Relaxed surfaces of Ir3Os2Pd2 (R-3m)

Miller indices refer to the conventional cell with roughly a = 2.7 Å, c = 46.6 Å. A slab's termination, or an adsorbate's site, needn't be the most stable one. Unless it was free, the lattice is the bulk crystal's, which may come from another functional.

A (0001) slab (Ir3Os2Pd2), relaxed in r2SCAN:
7
Lattice="2.7271 0 0 -1.3636 2.3618 0 0 0 27.6209" pbc="T T F"
Pd 0 0 7.192
Os 1.364 0.787 9.431
Ir 0 0 11.542
Ir 0 1.575 13.81
Ir 1.364 0.787 16.079
Os 0 0 18.19
Pd 1.364 0.787 20.429
